Relaxed point defects in KNaPrNbO5 (P4/nmm)

Each is one defect in a periodic cell, named by the atoms that it adds and removes. Nearby atoms may have rearranged, and its site needn't be the most stable one. Unless it was free, the lattice is the bulk crystal's, which may come from another functional.

One Na vacancy (K8Na7Nb8O40Pr8, charge -1), loosely relaxed in r2SCAN:
71
Lattice="-11.532 0 0 0 -11.532 0 -5.766 -5.766 8.2605" pbc="T T T"
K -7.358 -10.09 0.184
K -1.292 -10.091 0.193
K -10.09 -7.355 0.193
O -7.215 -7.214 0.242
O -1.437 -7.21 0.24
O -7.213 -1.433 0.241
O -1.436 -1.436 0.242
K -10.088 -1.292 0.189
Na -4.326 -10.09 1.979
Na -10.093 -4.325 1.979
Na -4.325 -4.323 1.999
Nb -12.993 -12.992 2.104
Nb -7.19 -12.99 2.104
Nb -12.994 -7.187 2.102
Nb -7.19 -7.189 2.105
O -11.684 -11.682 2.733
O -8.499 -11.683 2.734
O -5.854 -11.64 2.669
O -2.797 -11.64 2.667
O -11.684 -8.497 2.731
O -8.499 -8.499 2.731
O -5.853 -8.54 2.667
O -2.796 -8.539 2.665
O -11.641 -5.854 2.671
O -8.542 -5.853 2.666
O -5.861 -5.859 2.694
O -2.789 -5.859 2.697
O -11.641 -2.795 2.667
O -8.541 -2.796 2.664
O -5.861 -2.788 2.693
O -2.789 -2.789 2.697
Pr -4.327 -12.96 4.13
Pr -10.092 -12.939 4.1
Pr -12.938 -10.09 4.1
Pr -7.24 -10.088 4.1
Pr -10.093 -7.24 4.1
Pr -4.328 -7.22 4.13
Pr -12.96 -4.322 4.131
Pr -7.22 -4.324 4.128
O -14.52 -14.515 5.538
O -11.421 -14.516 5.547
O -8.763 -14.515 5.541
O -5.666 -14.516 5.535
O -14.519 -11.418 5.543
O -5.665 -11.418 5.544
O -14.519 -8.758 5.544
O -5.666 -8.76 5.545
O -14.518 -5.662 5.538
O -11.419 -5.662 5.544
O -8.761 -5.662 5.543
O -5.666 -5.662 5.534
O -11.429 -11.423 5.582
O -8.758 -11.426 5.582
O -11.426 -8.751 5.582
O -8.756 -8.755 5.582
Nb -4.325 -10.089 6.142
Nb -10.09 -4.323 6.142
Nb -4.326 -4.323 6.123
Nb -10.091 -10.089 6.164
Na -12.985 -12.981 6.257
Na -7.198 -12.983 6.256
Na -12.983 -7.197 6.256
Na -7.197 -7.195 6.257
O -15.86 -15.855 7.96
O -10.089 -15.853 7.998
O -15.857 -10.088 7.998
O -10.092 -10.087 8.023
K -10.092 -13.002 8.24
K -13.005 -10.089 8.24
K -7.178 -10.09 8.236
K -10.091 -7.174 8.236

One Na vacancy (K8Na7Nb8O40Pr8, charge +1), loosely relaxed in r2SCAN:
71
Lattice="-11.532 0 0 0 -11.532 0 -5.766 -5.766 8.2605" pbc="T T T"
K -4.369 -7.331 0.061
O -7.234 -7.196 0.249
O -7.204 -1.609 0.233
O -1.301 -1.591 0.154
K -7.418 -10.112 0.305
K -1.212 -10.05 0.267
K -10.133 -7.297 0.341
O -1.511 -7.151 0.29
Na -4.393 -4.394 1.944
Na -4.325 -10.082 2.026
Na -10.142 -4.255 1.977
Nb -1.587 -1.63 1.971
Nb -7.217 -7.176 2.111
Nb -1.509 -7.116 2.142
Nb -7.198 -1.572 2.072
O -3.11 -2.61 2.323
O -10.005 -11.715 2.36
O -8.538 -11.545 2.545
O -2.062 -11.441 2.534
O -5.985 -11.67 2.684
O -5.878 -8.541 2.678
O -2.855 -8.463 2.73
O -11.66 -5.797 2.703
O -8.568 -5.82 2.656
O -5.909 -2.858 2.668
O -8.525 -8.469 2.758
O -11.741 -8.449 2.751
O -5.891 -5.871 2.757
O -2.807 -5.784 2.8
O -8.591 -2.734 2.759
O -11.771 -2.615 2.872
Pr -7.271 -10.029 4.127
Pr -10.106 -7.229 4.1
Pr -4.47 -12.975 4.18
Pr -13.005 -9.883 4.241
Pr -4.368 -7.183 4.159
Pr -7.254 -4.363 4.17
Pr -10.063 -13.052 4.31
Pr -12.926 -4.399 4.281
O -14.551 -14.493 5.332
O -14.608 -11.381 5.382
O -11.485 -11.409 5.397
O -5.691 -14.459 5.492
O -5.698 -8.759 5.547
O -8.772 -11.456 5.557
O -5.737 -11.414 5.565
O -8.789 -8.791 5.612
O -14.554 -8.724 5.635
O -11.437 -8.724 5.644
O -11.435 -5.695 5.603
O -8.786 -5.714 5.551
O -14.515 -5.64 5.645
O -5.677 -5.613 5.596
O -11.408 -14.561 5.693
O -8.744 -14.58 5.663
Nb -10.137 -10.138 6.124
Nb -4.379 -10.096 6.145
Nb -4.332 -4.267 6.106
Na -13.048 -12.97 6.225
Na -7.218 -7.195 6.238
Nb -10.073 -4.394 6.249
Na -7.217 -13.005 6.326
Na -12.999 -7.187 6.316
O -15.837 -15.681 7.92
O -15.891 -10.154 7.993
O -10.178 -10.239 7.967
K -7.258 -10.181 8.006
O -10.052 -15.993 8.092
K -10.158 -7.332 8.065
K -13.045 -10.155 8.231
K -15.813 -7.079 8.164

One Na vacancy (K8Na7Nb8O40Pr8, charge +3, atomic moments summing to 1.7 μB), loosely relaxed in r2SCAN:
71
Lattice="-11.532 0 0 0 -11.532 0 -5.766 -5.766 8.2605" pbc="T T T"
K -7.272 -10.057 0.117
K -1.381 -10.059 0.124
K -4.326 -7.425 0.148
O -7.288 -1.5 0.21
O -1.36 -1.503 0.211
K -10.091 -7.265 0.326
O -7.167 -7.191 0.27
O -1.482 -7.191 0.27
Na -4.322 -4.518 1.871
Na -10.092 -4.228 2.026
Nb -7.054 -1.648 2.027
Nb -1.6 -1.648 2.027
Na -4.325 -10.118 2.066
Nb -12.993 -7.172 2.122
Nb -7.189 -7.172 2.122
O -10.681 -11.112 2.302
O -9.439 -11.099 2.302
O -5.745 -2.876 2.43
O -2.913 -2.87 2.433
O -6.262 -11.607 2.72
O -2.382 -11.6 2.713
O -5.831 -8.515 2.721
O -2.819 -8.515 2.722
O -11.635 -5.819 2.681
O -8.546 -5.818 2.681
O -11.692 -8.512 2.753
O -8.488 -8.511 2.758
O -5.88 -5.862 2.797
O -2.768 -5.86 2.799
O -8.547 -2.491 2.848
O -11.64 -2.492 2.851
Pr -10.093 -7.233 4.075
Pr -4.329 -12.939 4.227
Pr -13.029 -9.91 4.242
Pr -7.154 -9.909 4.243
Pr -4.326 -7.175 4.161
Pr -12.956 -4.404 4.229
Pr -7.227 -4.402 4.226
Pr -10.094 -13.18 4.485
O -11.448 -11.442 5.304
O -8.74 -11.443 5.306
O -14.522 -14.457 5.386
O -5.666 -14.456 5.388
O -14.536 -11.397 5.539
O -5.653 -11.394 5.542
O -14.531 -8.727 5.639
O -5.654 -8.727 5.639
O -11.428 -5.733 5.56
O -8.759 -5.734 5.559
O -14.513 -5.607 5.637
O -5.675 -5.606 5.632
O -11.424 -8.779 5.655
O -8.763 -8.779 5.654
O -11.43 -14.622 5.761
O -8.755 -14.622 5.759
Nb -4.327 -15.781 6.112
Nb -10.093 -10.163 6.066
Nb -15.858 -10.093 6.216
Na -13.001 -12.976 6.278
Na -7.182 -12.972 6.278
Na -12.977 -7.188 6.279
Na -7.206 -7.187 6.279
Nb -10.091 -4.49 6.279
O -15.861 -15.7 7.937
O -10.094 -10.377 7.895
K -10.093 -7.44 8.013
K -15.858 -7.157 7.985
O -10.092 -16.133 8.122
K -12.964 -10.187 8.14
K -7.223 -10.188 8.141
O -15.859 -10.107 8.058

One Na vacancy (K8Na7Nb8O40Pr8, charge +2, atomic moments summing to 0.8 μB), loosely relaxed in r2SCAN:
71
Lattice="-11.532 0 0 0 -11.532 0 -5.766 -5.766 8.2605" pbc="T T T"
K -4.364 -7.366 0.125
K -7.336 -10.083 0.168
K -1.309 -10.046 0.185
O -7.219 -1.607 0.226
O -1.313 -1.627 0.16
K -10.13 -7.301 0.346
O -7.225 -7.195 0.256
O -1.51 -7.153 0.29
Na -4.361 -4.424 1.932
Na -10.128 -4.247 1.991
Nb -1.582 -1.627 1.977
Na -4.309 -10.107 2.063
Nb -7.215 -7.176 2.112
Nb -1.494 -7.125 2.14
Nb -7.162 -1.604 2.056
O -10.046 -11.625 2.272
O -8.706 -11.43 2.395
O -3.083 -2.627 2.389
O -2.067 -11.432 2.509
O -5.905 -2.888 2.574
O -6.087 -11.669 2.724
O -5.867 -8.536 2.687
O -2.847 -8.464 2.732
O -11.656 -5.792 2.712
O -8.565 -5.815 2.673
O -11.721 -8.458 2.751
O -8.518 -8.477 2.77
O -5.895 -5.869 2.774
O -2.795 -5.795 2.815
O -8.604 -2.615 2.836
O -11.734 -2.572 2.887
Pr -10.107 -7.227 4.093
Pr -4.458 -12.988 4.21
Pr -7.234 -9.984 4.17
Pr -13.004 -9.885 4.231
Pr -4.361 -7.178 4.156
Pr -7.258 -4.381 4.195
Pr -12.954 -4.396 4.278
Pr -10.119 -13.12 4.429
O -14.562 -14.485 5.376
O -14.603 -11.391 5.369
O -11.485 -11.417 5.386
O -5.708 -14.47 5.464
O -8.772 -11.46 5.453
O -5.723 -11.413 5.577
O -8.776 -8.792 5.631
O -5.684 -8.756 5.571
O -14.548 -8.73 5.635
O -11.425 -8.742 5.648
O -11.449 -5.705 5.6
O -8.786 -5.719 5.572
O -5.693 -5.618 5.614
O -8.776 -14.596 5.717
O -14.526 -5.634 5.664
O -11.439 -14.583 5.756
Nb -10.119 -10.145 6.112
Nb -4.346 -4.273 6.123
Na -13.067 -12.956 6.246
Nb -4.361 -10.103 6.159
Na -7.222 -7.2 6.246
Na -7.223 -12.991 6.318
Na -12.994 -7.198 6.3
Nb -10.095 -4.441 6.285
O -15.866 -15.708 7.939
O -10.135 -10.289 7.949
K -7.231 -10.193 8.031
O -15.853 -10.149 8.005
K -10.123 -7.387 8.05
K -15.827 -7.145 8.025
O -10.074 -16.064 8.125
K -12.998 -10.179 8.192
